Relaxed point defects in IrS2 (Pnma)

Each is one defect in a periodic cell, named by the atoms that it adds and removes. Nearby atoms may have rearranged, and its site needn't be the most stable one. Unless it was free, the lattice is the bulk crystal's, which may come from another functional.

One Ir vacancy (Ir31S64, charge -1, atomic moments summing to 1.5 μB), loosely relaxed in r2SCAN:
95
Lattice="0 7.1602 -5.6556 0 -7.1602 -5.6556 -19.9442 0 0" pbc="T T T"
S -15.257 -0.829 -10.329
S -19.77 -0.898 -10.056
S -9.848 -0.896 -9.738
S -5.259 -0.886 -9.512
Ir -8.441 -2.684 -8.916
Ir -8.448 0.895 -8.916
Ir -3.911 -2.678 -8.833
S -12.805 -2.647 -8.817
S -12.798 0.894 -8.794
Ir -3.909 0.901 -8.832
S -17.472 -2.698 -8.726
S -17.471 0.891 -8.731
Ir -16.033 -0.91 -8.154
S -2.46 -0.892 -8.232
Ir -16.035 2.689 -8.153
S -2.461 2.689 -8.232
S -7.167 -0.891 -8.143
S -7.167 2.682 -8.143
Ir -11.504 -0.881 -8.004
Ir -11.505 2.669 -8.003
S -14.678 -2.692 -7.482
S -14.631 0.889 -7.497
S -14.678 4.47 -7.481
S -10.122 -2.697 -7.216
S -10.12 0.893 -7.192
S -10.121 4.481 -7.217
S -0.153 -2.683 -6.917
S -0.156 0.897 -6.918
S -0.154 4.476 -6.918
S -4.717 -2.678 -6.683
S -4.716 0.902 -6.682
S -4.717 4.482 -6.682
Ir -1.537 -4.475 -6.083
Ir -1.537 -0.894 -6.08
Ir -1.538 2.685 -6.081
Ir -1.535 6.267 -6.083
S -17.057 -4.466 -5.954
S -12.468 -4.494 -5.969
Ir -6.068 -4.468 -6.006
S -17.104 -0.895 -5.998
Ir -6.067 -0.888 -6.006
S -17.104 2.684 -5.999
Ir -6.066 2.691 -6.005
S -17.061 6.255 -5.958
S -12.466 6.271 -5.97
Ir -6.067 6.271 -6.007
S -12.436 -0.903 -5.877
S -12.438 2.684 -5.876
S -7.521 -6.261 -5.412
S -7.514 -2.681 -5.41
S -7.51 0.9 -5.402
S -7.513 4.479 -5.409
S -2.809 -6.265 -5.307
Ir -13.856 -2.741 -5.33
S -2.811 -2.685 -5.307
Ir -13.895 0.888 -5.311
S -2.814 0.896 -5.307
Ir -13.857 4.519 -5.328
S -2.81 4.477 -5.307
Ir -18.398 -6.266 -5.212
Ir -18.399 -2.676 -5.218
Ir -18.392 0.894 -5.222
Ir -18.399 4.465 -5.22
S -15.261 -4.55 -4.675
S -15.231 -0.923 -4.648
S -15.23 2.7 -4.648
S -19.771 -4.475 -4.4
S -19.775 -0.892 -4.393
S -19.774 2.679 -4.395
S -9.85 -4.472 -4.081
S -9.816 -0.886 -4.093
S -9.816 2.68 -4.089
S -5.26 -4.471 -3.856
S -5.259 -0.889 -3.856
S -5.259 2.692 -3.855
Ir -8.442 -2.687 -3.263
Ir -8.437 0.895 -3.254
S -12.805 -2.726 -3.165
Ir -3.911 -2.679 -3.178
S -12.866 0.894 -3.163
Ir -3.911 0.901 -3.177
S -17.474 -2.68 -3.069
S -17.456 0.891 -3.073
S -2.461 -0.892 -2.578
S -2.461 2.689 -2.578
Ir -16.006 -0.891 -2.501
S -7.16 -0.899 -2.485
Ir -16.005 2.668 -2.502
S -7.161 2.689 -2.484
Ir -11.516 -0.923 -2.388
Ir -11.516 2.707 -2.386
S -14.617 0.889 -1.806
S -10.155 0.891 -1.568
S -0.148 0.898 -1.265
S -4.716 0.902 -1.026

One S vacancy (Ir32S63, charge +2), loosely relaxed in r2SCAN:
95
Lattice="0 7.1602 -5.6556 0 -7.1602 -5.6556 -19.9442 0 0" pbc="T T T"
S -15.213 -0.902 -10.278
S -19.785 -0.9 -10.059
S -9.832 -0.873 -9.688
S -5.264 -0.888 -9.517
Ir -8.435 -2.694 -8.923
Ir -8.449 0.893 -8.945
S -12.761 -2.691 -8.809
Ir -3.92 -2.681 -8.836
S -12.765 0.888 -8.811
Ir -3.915 0.901 -8.836
S -17.477 -2.693 -8.73
S -17.477 0.887 -8.731
S -7.162 -0.888 -8.158
S -2.467 -0.892 -8.236
S -7.162 2.681 -8.158
S -2.47 2.691 -8.235
Ir -16.024 -0.905 -8.127
Ir -11.536 -0.94 -8.088
Ir -16.023 2.675 -8.13
Ir -11.541 2.724 -8.093
S -14.68 0.886 -7.454
S -14.686 -2.689 -7.429
S -14.694 4.46 -7.427
S -10.116 -2.687 -7.226
S -10.125 4.459 -7.218
S -0.162 -2.682 -6.912
S -0.162 0.896 -6.908
S -0.164 4.477 -6.916
S -4.731 -2.681 -6.683
S -4.728 0.901 -6.684
S -4.732 4.483 -6.682
Ir -1.546 -4.475 -6.087
Ir -1.547 -0.896 -6.088
Ir -1.55 2.686 -6.088
Ir -1.547 6.263 -6.087
S -17.114 -4.477 -5.994
Ir -6.091 -4.474 -6.009
S -17.113 -0.902 -5.992
Ir -6.091 -0.885 -6.021
S -17.114 2.683 -5.993
Ir -6.092 2.687 -6.021
S -17.116 6.26 -5.994
Ir -6.094 6.279 -6.009
S -12.411 -4.491 -5.903
S -12.404 -0.877 -5.933
S -12.409 2.662 -5.931
S -12.415 6.259 -5.903
S -7.581 0.897 -5.474
S -7.551 -6.262 -5.416
S -7.533 -2.681 -5.422
S -7.533 4.48 -5.42
Ir -13.848 -6.277 -5.298
S -2.832 -6.265 -5.318
Ir -13.833 -2.707 -5.286
S -2.834 -2.687 -5.315
Ir -13.863 0.886 -5.311
S -2.838 0.894 -5.319
Ir -13.845 4.477 -5.291
S -2.834 4.478 -5.316
Ir -18.396 -6.267 -5.227
Ir -18.399 -2.687 -5.225
Ir -18.398 0.892 -5.223
Ir -18.4 4.47 -5.225
S -15.209 -4.487 -4.623
S -15.206 -0.911 -4.625
S -15.211 2.68 -4.626
S -19.784 -4.484 -4.399
S -19.783 -0.901 -4.396
S -19.786 2.679 -4.402
S -9.825 -0.901 -4.105
S -9.818 2.686 -4.103
S -9.837 -4.489 -4.025
S -5.265 -4.47 -3.861
S -5.279 -0.889 -3.866
S -5.277 2.69 -3.867
Ir -8.444 -2.682 -3.272
Ir -8.443 0.892 -3.29
S -12.765 -2.688 -3.155
Ir -3.921 -2.676 -3.181
S -12.788 0.892 -3.165
Ir -3.927 0.902 -3.181
S -17.475 -2.691 -3.073
S -17.463 0.888 -3.081
S -2.472 -0.888 -2.583
S -2.47 2.687 -2.583
Ir -16.022 -0.905 -2.47
S -7.157 -0.894 -2.51
Ir -16.024 2.677 -2.47
S -7.155 2.678 -2.511
Ir -11.506 -0.901 -2.39
Ir -11.502 2.678 -2.387
S -14.673 0.887 -1.791
S -10.109 0.887 -1.575
S -0.16 0.899 -1.259
S -4.723 0.901 -1.026

One S vacancy (Ir32S63, charge -2), relaxed in r2SCAN:
95
Lattice="0 7.1602 -5.6556 0 -7.1602 -5.6556 -19.9442 0 0" pbc="T T T"
S -15.199 -0.903 -10.274
S -19.774 -0.898 -10.044
S -9.795 -0.868 -9.705
S -5.228 -0.899 -9.522
S -12.743 -2.67 -8.864
Ir -8.443 -2.691 -8.897
S -12.682 0.892 -8.888
Ir -8.398 0.892 -8.902
Ir -3.896 -2.688 -8.832
Ir -3.894 0.897 -8.834
S -17.481 -2.693 -8.748
S -17.479 0.89 -8.745
S -2.459 -0.898 -8.225
S -2.461 2.689 -8.226
Ir -16.04 -0.905 -8.141
Ir -11.529 -0.902 -8.102
S -7.262 -0.883 -8.056
Ir -16.04 2.681 -8.142
Ir -11.525 2.688 -8.105
S -7.279 2.668 -8.042
S -14.71 0.887 -7.456
S -14.713 -2.694 -7.445
S -14.724 4.471 -7.439
S -10.15 -2.678 -7.217
S -10.15 4.459 -7.222
S -0.169 -2.687 -6.923
S -0.174 0.893 -6.924
S -0.17 4.475 -6.922
S -4.732 -2.675 -6.689
S -4.754 0.9 -6.703
S -4.735 4.474 -6.691
Ir -1.54 -4.476 -6.074
Ir -1.544 -0.898 -6.076
Ir -1.544 2.684 -6.076
Ir -1.542 6.264 -6.074
S -17.128 -4.477 -6.009
Ir -6.065 -4.475 -6.005
S -17.138 -0.897 -6.016
S -12.411 -0.861 -5.956
Ir -6.077 -0.89 -5.991
S -12.419 2.646 -5.958
S -17.144 2.68 -6.019
Ir -6.077 2.689 -5.986
S -17.132 6.263 -6.008
Ir -6.07 6.273 -6.005
S -12.427 -4.48 -5.933
S -12.43 6.256 -5.934
S -7.531 -6.264 -5.406
S -7.511 -2.695 -5.381
S -7.555 0.896 -5.417
S -7.514 4.487 -5.379
Ir -13.869 -6.274 -5.322
S -2.808 -6.267 -5.294
Ir -13.853 -2.693 -5.313
S -2.815 -2.687 -5.306
Ir -13.881 0.888 -5.314
S -2.825 0.893 -5.309
Ir -13.865 4.471 -5.317
S -2.815 4.472 -5.306
Ir -18.401 -6.267 -5.235
Ir -18.402 -2.69 -5.237
Ir -18.407 0.891 -5.237
Ir -18.403 4.474 -5.237
S -15.195 -4.481 -4.618
S -15.209 -0.906 -4.625
S -15.209 2.679 -4.625
S -19.773 -4.478 -4.389
S -19.778 -0.902 -4.39
S -19.779 2.682 -4.391
S -9.795 -4.505 -4.054
S -9.807 -0.893 -4.106
S -9.808 2.684 -4.104
S -5.227 -4.464 -3.865
S -5.25 -0.89 -3.853
S -5.249 2.688 -3.851
Ir -8.436 0.894 -3.256
S -12.742 -2.71 -3.214
Ir -8.445 -2.683 -3.244
Ir -3.896 -2.675 -3.178
S -12.772 0.891 -3.201
Ir -3.907 0.898 -3.169
S -17.485 -2.689 -3.09
S -17.484 0.893 -3.098
S -2.462 -0.887 -2.564
S -2.461 2.68 -2.564
Ir -16.051 -0.899 -2.478
S -7.171 -0.898 -2.472
Ir -16.044 2.674 -2.481
S -7.168 2.685 -2.471
Ir -11.519 -0.905 -2.429
Ir -11.518 2.687 -2.424
S -14.706 0.887 -1.799
S -10.149 0.89 -1.567
S -0.166 0.894 -1.265
S -4.726 0.898 -1.026

One S vacancy (Ir32S63, charge -1, atomic moments summing to 0.8 μB), loosely relaxed in r2SCAN:
95
Lattice="0 7.1602 -5.6556 0 -7.1602 -5.6556 -19.9442 0 0" pbc="T T T"
S -15.206 -0.904 -10.29
S -19.772 -0.897 -10.048
S -9.797 -0.874 -9.718
S -5.248 -0.894 -9.506
S -12.742 -2.67 -8.864
Ir -8.44 -2.688 -8.897
S -12.716 0.89 -8.872
Ir -8.426 0.888 -8.887
Ir -3.91 -2.686 -8.822
Ir -3.905 0.898 -8.822
S -17.476 -2.691 -8.749
S -17.476 0.89 -8.75
S -2.466 -0.898 -8.22
S -2.467 2.689 -8.221
Ir -16.031 -0.902 -8.147
Ir -11.521 -0.904 -8.114
S -7.231 -0.887 -8.075
Ir -16.032 2.679 -8.149
Ir -11.52 2.684 -8.113
S -7.25 2.67 -8.063
S -14.692 -2.688 -7.461
S -14.69 0.889 -7.469
S -14.709 4.469 -7.452
S -10.145 -2.675 -7.219
S -10.148 4.454 -7.222
S -0.173 -2.686 -6.918
S -0.177 0.894 -6.919
S -0.174 4.475 -6.918
S -4.732 -2.677 -6.675
S -4.745 0.899 -6.683
S -4.735 4.474 -6.676
Ir -1.546 -4.477 -6.071
Ir -1.547 -0.898 -6.072
Ir -1.547 2.684 -6.072
Ir -1.546 6.264 -6.071
S -17.122 -4.475 -6.016
Ir -6.071 -4.476 -5.997
S -17.127 -0.897 -6.018
S -12.401 -0.862 -5.956
Ir -6.082 -0.89 -5.987
S -12.409 2.648 -5.958
S -17.132 2.681 -6.02
Ir -6.082 2.687 -5.984
S -17.128 6.263 -6.015
Ir -6.074 6.272 -5.997
S -12.424 -4.48 -5.93
S -12.428 6.259 -5.934
S -7.537 -6.265 -5.393
S -7.517 -2.694 -5.385
S -7.561 0.896 -5.422
S -7.519 4.484 -5.383
Ir -13.868 -6.272 -5.324
S -2.818 -6.267 -5.29
Ir -13.85 -2.689 -5.319
S -2.822 -2.687 -5.297
Ir -13.873 0.888 -5.322
S -2.829 0.892 -5.301
Ir -13.862 4.472 -5.323
S -2.821 4.473 -5.297
Ir -18.398 -6.267 -5.241
Ir -18.399 -2.687 -5.242
Ir -18.401 0.892 -5.242
Ir -18.401 4.473 -5.24
S -15.202 -4.477 -4.634
S -15.208 -0.906 -4.635
S -15.209 2.679 -4.638
S -19.772 -4.478 -4.393
S -19.774 -0.899 -4.392
S -19.775 2.681 -4.393
S -9.798 -4.503 -4.061
S -9.805 -0.895 -4.104
S -9.806 2.685 -4.101
S -5.249 -4.469 -3.848
S -5.262 -0.891 -3.842
S -5.262 2.688 -3.842
Ir -8.436 0.892 -3.257
S -12.747 -2.711 -3.209
Ir -8.445 -2.686 -3.244
Ir -3.91 -2.678 -3.167
S -12.777 0.89 -3.198
Ir -3.915 0.898 -3.164
S -17.481 -2.689 -3.092
S -17.478 0.894 -3.099
S -2.468 -0.89 -2.562
S -2.467 2.682 -2.562
Ir -16.04 -0.899 -2.487
S -7.169 -0.897 -2.47
Ir -16.031 2.677 -2.49
S -7.166 2.682 -2.47
Ir -11.516 -0.907 -2.426
Ir -11.516 2.688 -2.422
S -14.691 0.888 -1.811
S -10.147 0.891 -1.569
S -0.172 0.895 -1.262
S -4.725 0.899 -1.015

One interstitial Ir atom (Ir33S64, charge +1), loosely relaxed in r2SCAN:
97
Lattice="0 7.1602 -5.6556 0 -7.1602 -5.6556 -19.9442 0 0" pbc="T T T"
S -15.27 -0.894 -10.26
S -19.79 -0.896 -10.046
S -9.825 -0.774 -9.62
S -5.242 -0.892 -9.506
S -12.531 0.893 -9.018
Ir -8.4 -2.731 -8.932
S -12.798 -2.652 -8.797
Ir -3.898 -2.682 -8.83
Ir -8.365 0.893 -8.802
Ir -3.901 0.899 -8.829
S -17.518 -2.697 -8.738
S -17.513 0.89 -8.725
S -2.455 -0.892 -8.23
S -2.455 2.686 -8.231
Ir -16.087 -0.903 -8.118
S -7.094 -0.924 -8.129
Ir -16.09 2.678 -8.118
S -7.094 2.71 -8.13
Ir -11.476 -0.937 -7.951
Ir -11.477 2.721 -7.947
S -14.711 -2.68 -7.439
S -14.721 0.888 -7.445
S -14.711 4.456 -7.438
S -10.104 -2.764 -7.205
S -10.106 4.549 -7.205
S -10.108 0.889 -7.093
S -0.176 -2.685 -6.924
S -0.171 0.896 -6.917
S -0.177 4.477 -6.925
S -4.693 -2.688 -6.673
S -4.685 0.9 -6.67
S -4.692 4.488 -6.675
Ir -1.545 -4.478 -6.079
Ir -1.544 -0.896 -6.078
Ir -1.545 2.686 -6.077
Ir -1.545 6.267 -6.078
S -12.504 -4.574 -6.024
S -17.148 -4.467 -5.999
Ir -6.065 -4.465 -5.997
S -17.152 -0.907 -6.009
Ir -6.031 -0.897 -5.998
S -17.153 2.693 -6.01
Ir -6.031 2.696 -5.998
S -17.149 6.253 -6
Ir -6.065 6.266 -5.999
S -12.502 6.354 -6.021
S -12.46 -0.897 -5.859
S -12.46 2.675 -5.858
Ir -14.027 -6.273 -5.376
S -7.498 -6.262 -5.359
S -7.49 -2.669 -5.411
S -7.468 0.897 -5.42
S -7.489 4.465 -5.41
S -2.815 -6.265 -5.304
Ir -13.87 -2.712 -5.26
S -2.809 -2.689 -5.306
Ir -13.932 0.887 -5.28
S -2.813 0.895 -5.303
Ir -13.868 4.486 -5.258
S -2.81 4.479 -5.305
Ir -18.417 -6.267 -5.23
Ir -18.423 -2.684 -5.233
Ir -18.408 0.893 -5.23
Ir -18.424 4.47 -5.235
Ir -11.01 -6.262 -5.149
S -15.273 -4.491 -4.606
S -15.246 -0.924 -4.637
S -15.246 2.697 -4.637
S -19.791 -4.48 -4.39
S -19.791 -0.894 -4.39
S -19.79 2.678 -4.39
S -9.793 -0.907 -4.142
S -9.793 2.699 -4.142
S -9.822 -4.599 -3.962
S -5.24 -4.467 -3.85
S -5.234 -0.893 -3.854
S -5.233 2.693 -3.854
Ir -8.4 -2.64 -3.276
Ir -8.39 0.895 -3.291
Ir -3.897 -2.678 -3.176
S -12.84 0.894 -3.215
Ir -3.909 0.9 -3.168
S -17.521 -2.684 -3.081
S -12.797 -2.724 -3.141
S -17.499 0.89 -3.089
S -2.456 -0.889 -2.574
S -2.457 2.684 -2.574
Ir -16.058 -0.914 -2.493
Ir -11.514 -0.897 -2.469
S -7.146 -0.895 -2.494
Ir -16.055 2.689 -2.493
Ir -11.513 2.685 -2.47
S -7.146 2.686 -2.492
S -14.764 0.886 -1.844
S -10.166 0.893 -1.703
S -0.17 0.896 -1.265
S -4.713 0.901 -1.016

One interstitial Ir atom (Ir33S64, charge +3), loosely relaxed in r2SCAN:
97
Lattice="0 7.1602 -5.6556 0 -7.1602 -5.6556 -19.9442 0 0" pbc="T T T"
S -15.251 -0.905 -10.32
S -19.768 -0.898 -10.049
S -9.792 -0.897 -9.624
S -5.239 -0.895 -9.484
Ir -8.412 -2.717 -8.913
S -12.844 -2.672 -8.831
Ir -3.901 -2.68 -8.804
S -12.867 0.888 -8.803
Ir -3.904 0.905 -8.81
S -17.492 -2.696 -8.748
S -17.494 0.886 -8.749
Ir -8.381 0.896 -8.728
Ir -16.044 -0.909 -8.16
S -2.452 -0.887 -8.215
Ir -16.043 2.673 -8.159
S -2.453 2.691 -8.215
S -7.085 -0.947 -8.087
S -7.082 2.742 -8.087
Ir -11.549 -0.894 -8.038
Ir -11.548 2.677 -8.037
S -14.699 -2.698 -7.477
S -14.717 0.882 -7.482
S -14.7 4.462 -7.478
S -10.155 -2.717 -7.232
S -10.156 4.499 -7.231
S -10.184 0.891 -7.143
S -0.17 -2.686 -6.918
S -0.171 0.897 -6.914
S -0.17 4.48 -6.919
S -4.69 -2.695 -6.643
S -4.673 0.905 -6.643
S -4.691 4.506 -6.642
Ir -1.539 -4.476 -6.066
Ir -1.541 -0.897 -6.067
Ir -1.541 2.69 -6.067
Ir -1.538 6.27 -6.066
S -17.133 -4.48 -6.025
Ir -6.105 -4.463 -5.987
S -17.137 -0.904 -6.027
Ir -6.029 -0.897 -5.98
S -17.137 2.684 -6.026
Ir -6.03 2.707 -5.98
S -17.133 6.26 -6.027
Ir -6.104 6.275 -5.986
S -12.433 -4.511 -5.949
S -12.447 -0.904 -5.904
S -12.45 2.674 -5.906
S -12.435 6.273 -5.946
Ir -9.672 -6.247 -5.359
S -7.511 -2.657 -5.405
S -7.467 0.903 -5.432
S -7.512 4.465 -5.405
Ir -13.887 -6.277 -5.336
S -2.804 -6.263 -5.283
Ir -13.878 -2.705 -5.32
S -2.795 -2.692 -5.275
Ir -13.901 0.882 -5.338
S -2.8 0.897 -5.282
Ir -13.88 4.47 -5.322
S -2.795 4.486 -5.275
Ir -18.399 -6.269 -5.244
S -7.438 -6.253 -5.249
Ir -18.401 -2.69 -5.242
Ir -18.4 0.891 -5.242
Ir -18.401 4.472 -5.243
S -15.251 -4.49 -4.664
S -15.25 -0.916 -4.667
S -15.252 2.68 -4.666
S -19.768 -4.482 -4.394
S -19.77 -0.9 -4.394
S -19.77 2.68 -4.395
S -9.806 -0.914 -4.159
S -9.807 2.714 -4.161
S -9.79 -4.447 -3.965
S -5.239 -4.455 -3.827
S -5.233 -0.882 -3.832
S -5.234 2.692 -3.831
Ir -8.411 -2.645 -3.257
Ir -8.418 0.899 -3.326
S -12.844 -2.705 -3.176
S -12.856 0.891 -3.209
S -17.492 -2.694 -3.092
Ir -3.902 -2.671 -3.148
S -17.487 0.885 -3.095
Ir -3.904 0.905 -3.149
S -2.448 -0.887 -2.56
S -2.448 2.69 -2.56
Ir -16.038 -0.911 -2.505
Ir -11.539 -0.914 -2.464
S -7.131 -0.878 -2.501
Ir -16.039 2.675 -2.504
Ir -11.54 2.698 -2.468
S -7.133 2.679 -2.5
S -14.7 0.882 -1.83
S -10.185 0.892 -1.819
S -0.166 0.897 -1.265
S -4.703 0.905 -0.998

One interstitial Ir atom (Ir33S64, charge -1), loosely relaxed in r2SCAN:
97
Lattice="0 7.1602 -5.6556 0 -7.1602 -5.6556 -19.9442 0 0" pbc="T T T"
S -15.255 -0.899 -10.357
S -9.798 -0.864 -9.774
S -5.268 -0.835 -9.52
Ir -0.622 0.126 -9.317
S -12.788 -2.678 -8.88
Ir -8.437 -2.657 -8.912
S -12.786 0.9 -8.878
Ir -8.434 0.927 -8.916
S -17.446 -2.723 -8.788
Ir -3.901 -2.645 -8.842
Ir -3.984 0.963 -8.77
S -17.467 0.896 -8.738
Ir -16.006 -0.912 -8.189
Ir -15.987 2.673 -8.189
S -2.526 2.752 -8.213
Ir -11.509 -0.885 -8.101
S -7.162 -0.869 -8.138
S -2.551 -0.799 -8.145
Ir -11.513 2.699 -8.095
S -7.167 2.73 -8.135
S -14.66 -2.7 -7.513
S -14.652 0.878 -7.518
S -14.677 4.485 -7.513
S -10.151 -2.674 -7.238
S -10.147 0.907 -7.244
S -10.151 4.488 -7.23
S -0.224 0.865 -7.048
S -0.167 4.449 -6.994
S -0.145 -2.642 -6.921
S -4.735 -2.64 -6.675
S -4.743 4.533 -6.668
S -4.772 0.947 -6.649
S -17.085 -4.483 -6.062
Ir -1.516 -4.402 -6.076
S -17.053 -0.922 -6.071
Ir -1.545 -0.879 -6.065
S -17.031 2.662 -6.09
Ir -1.556 2.678 -6.127
Ir -6.101 -4.421 -6.008
Ir -6.088 -0.847 -5.989
Ir -6.085 2.737 -5.987
S -17.223 6.28 -5.99
Ir -6.098 6.317 -6.004
Ir -1.53 6.256 -6.04
S -12.425 -4.484 -5.946
S -12.409 -0.901 -5.949
S -12.422 2.69 -5.949
S -12.435 6.265 -5.946
Ir -13.879 -6.271 -5.361
S -7.521 -6.218 -5.414
Ir -13.853 -2.689 -5.352
S -7.537 -2.63 -5.399
Ir -13.849 0.885 -5.355
S -7.53 0.941 -5.398
Ir -13.879 4.475 -5.366
S -7.535 4.517 -5.403
Ir -18.355 -2.665 -5.271
S -2.819 -2.657 -5.293
Ir -18.337 0.848 -5.341
S -2.837 0.928 -5.293
Ir -18.38 4.347 -5.299
S -2.855 4.468 -5.32
Ir -18.44 -6.148 -5.171
S -2.438 -6.207 -4.958
S -15.21 -4.472 -4.699
S -15.203 -0.902 -4.672
S -15.197 2.663 -4.703
S -19.744 2.536 -4.496
S -19.773 -4.387 -4.383
S -19.727 -0.88 -4.437
S -0.186 5.274 -4.174
S -9.8 -4.444 -4.112
S -9.801 -0.859 -4.108
S -9.803 2.715 -4.111
S -5.274 -4.42 -3.862
S -5.279 -0.832 -3.839
S -5.266 2.73 -3.839
Ir -8.443 -2.65 -3.252
Ir -8.436 0.93 -3.253
S -12.78 -2.668 -3.217
Ir -3.927 -2.622 -3.161
S -17.48 0.892 -3.156
S -12.782 0.898 -3.217
Ir -3.931 0.95 -3.178
S -17.451 -2.701 -3.121
S -2.456 -0.833 -2.558
S -2.464 2.709 -2.559
Ir -16.047 -0.894 -2.52
S -7.163 -0.858 -2.473
Ir -16.003 2.672 -2.549
S -7.168 2.724 -2.467
Ir -11.509 -0.881 -2.434
Ir -11.514 2.695 -2.438
S -14.682 0.883 -1.853
S -10.147 0.911 -1.576
S -0.149 0.897 -1.201
S -4.703 0.952 -1

One interstitial Ir atom (Ir33S64, charge -3), loosely relaxed in r2SCAN:
97
Lattice="0 7.1602 -5.6556 0 -7.1602 -5.6556 -19.9442 0 0" pbc="T T T"
S -15.174 -0.897 -10.318
S -9.802 -0.863 -9.782
S -5.268 -0.835 -9.542
Ir -0.624 0.119 -9.33
S -12.761 -2.679 -8.868
Ir -8.443 -2.655 -8.915
Ir -3.921 -2.647 -8.852
S -12.762 0.901 -8.871
Ir -8.442 0.928 -8.919
S -17.415 -2.715 -8.805
S -17.439 0.882 -8.763
Ir -3.998 0.965 -8.784
Ir -15.97 -0.916 -8.171
Ir -15.981 2.671 -8.175
S -2.542 2.751 -8.209
Ir -11.494 -0.883 -8.095
S -7.18 -0.865 -8.143
S -2.568 -0.804 -8.139
Ir -11.501 2.698 -8.096
S -7.181 2.728 -8.141
S -14.657 -2.702 -7.486
S -14.656 0.879 -7.488
S -14.714 4.489 -7.448
S -10.139 -2.671 -7.232
S -10.136 0.907 -7.237
S -10.142 4.486 -7.228
S -0.223 0.873 -7.057
S -0.198 4.436 -6.992
S -0.139 -2.641 -6.923
S -4.771 -2.637 -6.705
S -4.799 0.946 -6.672
S -4.763 4.531 -6.684
S -17.097 -4.489 -6.054
Ir -1.529 -4.393 -6.081
S -17.059 -0.921 -6.077
Ir -1.537 -0.872 -6.067
S -17.063 2.659 -6.089
Ir -1.575 2.669 -6.129
S -17.469 6.289 -6.142
S -12.401 -4.471 -5.951
Ir -6.12 -4.423 -6.03
Ir -6.106 -0.845 -6.007
S -12.404 2.677 -5.953
Ir -6.101 2.738 -6
Ir -6.108 6.315 -6.019
Ir -1.542 6.258 -6.044
S -12.397 -0.9 -5.948
S -12.419 6.263 -5.942
S -7.526 -6.22 -5.415
S -7.542 -2.63 -5.401
S -7.536 0.943 -5.399
S -7.54 4.519 -5.404
Ir -13.832 -6.26 -5.337
Ir -18.347 -2.662 -5.272
Ir -13.828 -2.689 -5.336
S -2.766 -2.646 -5.259
Ir -18.33 0.844 -5.335
Ir -13.827 0.883 -5.338
S -2.808 0.922 -5.277
Ir -18.407 4.33 -5.284
Ir -13.835 4.463 -5.334
S -2.846 4.465 -5.32
Ir -18.469 -6.13 -5.164
S -2.427 -6.198 -4.956
S -15.172 -4.475 -4.669
S -15.156 2.664 -4.666
S -15.162 -0.905 -4.643
S -19.752 2.506 -4.478
S -19.769 -4.357 -4.381
S -19.718 -0.881 -4.434
S -0.188 5.263 -4.163
S -9.801 -4.442 -4.12
S -9.805 -0.859 -4.115
S -9.804 2.717 -4.121
S -5.262 -4.417 -3.892
S -5.266 -0.835 -3.87
S -5.259 2.728 -3.862
Ir -8.445 -2.648 -3.254
Ir -8.444 0.929 -3.256
S -12.763 -2.671 -3.206
Ir -3.934 -2.621 -3.164
S -17.464 0.891 -3.164
S -12.761 0.9 -3.208
Ir -3.941 0.948 -3.187
S -17.439 -2.702 -3.128
S -2.467 -0.833 -2.552
S -2.483 2.714 -2.559
Ir -16.027 -0.9 -2.534
S -7.175 -0.855 -2.482
Ir -15.995 2.671 -2.53
S -7.184 2.725 -2.477
Ir -11.494 -0.882 -2.433
Ir -11.498 2.697 -2.439
S -14.714 0.872 -1.797
S -10.139 0.912 -1.571
S -0.171 0.918 -1.212
S -4.73 0.952 -1.019
